Relaxed structures from a DFT study of the aqueous cleavage of the Ge-O bond of Ge(OH)3-OGe(OH)3 (a cluster model of GeO2) by Cl⁻; 3 further explicit waters

They can include metastable forms and fragments. Learned potentials proposed many of the starting structures.

The reactants' complex (1 Cl, 2 Ge, 12 H and 10 O atoms, charge -1, singlet), relaxed in B3LYP-D4 in a continuum of water:
25
pbc="F F F"
O 1.597 -0.151 -1.299
Ge 1.846 0.472 0.34
O 3.001 1.813 0.204
O 2.54 -0.79 1.353
O 0.347 1.138 1.025
Ge -1.31 0.534 1.196
O -1.711 0.938 2.873
O -1.387 -1.228 0.984
O -2.412 1.413 0.131
Cl -2.474 0.496 -2.839
O 0.418 1.684 -2.841
O -0.689 -1.759 -1.523
O 0.675 -2.498 2.277
H 1.212 0.546 -1.906
H 3.155 2.261 1.053
H 0.552 -2.424 3.236
H -2.653 0.814 3.075
H -1.169 -1.488 0.037
H -2.406 1.094 -0.809
H -0.511 1.354 -2.908
H 0.739 1.72 -3.755
H -1.267 -1.132 -2.016
H 0.179 -1.296 -1.485
H -0.132 -2.087 1.881
H 1.859 -1.425 1.715

The products' complex (1 Cl, 2 Ge, 12 H and 10 O atoms, charge -1, singlet), relaxed in B3LYP-D4 in a continuum of water:
25
pbc="F F F"
O 3.312 -0.799 -2.54
Ge 2.164 -0.108 -1.373
O 2.428 -1.095 0.071
O 0.48 -0.229 -1.932
O 2.599 1.599 -1.194
Ge -1.462 -1.32 1.219
O 0.241 -0.928 1.644
O -2.55 0.003 0.651
O -2.206 -2.871 1.729
Cl -2.019 -0.478 3.59
O 0.787 2.859 0.389
O -1.239 1.779 -1.05
O -0.964 -1.896 -0.446
H 3.403 -0.257 -3.341
H 1.645 -1.052 0.679
H -0.625 1.142 -1.482
H 0.294 -0.543 2.534
H -2.935 0.457 1.419
H -2.563 -2.779 2.628
H -0.027 2.549 -0.089
H -0.044 -0.9 -1.404
H 1.963 2.093 -0.608
H 0.79 3.823 0.294
H -1.712 -2.257 -0.946
H -1.76 1.208 -0.442

An intermediate (1 Cl, 2 Ge, 12 H and 10 O atoms, charge -1, singlet), relaxed in B3LYP-D4 in a continuum of water:
25
pbc="F F F"
O 1.145 -2.894 0.445
Ge 1.354 -1.193 -0.025
O 2.421 -1.208 -1.438
O 2.123 -0.286 1.295
O -0.209 -0.47 -0.441
Ge -1.873 -0.81 0.26
O -1.612 -2.596 0.323
O -1.583 0.146 1.762
O -2.68 -0.046 -1.148
Cl -4.183 -1.261 1.181
O 0.369 2.123 -1.034
O 2.777 1.402 -2.16
O 0.548 1.9 1.798
H 0.177 -3.069 0.501
H 2.63 -0.28 -1.725
H 1.596 0.527 1.522
H -2.364 -3.041 0.747
H -2.38 0.168 2.316
H -3.643 -0.078 -1.026
H 0.026 1.202 -0.912
H -0.301 2.593 -1.552
H 3.481 1.833 -1.651
H 1.936 1.763 -1.788
H -0.264 1.348 1.873
H 0.509 2.227 0.876
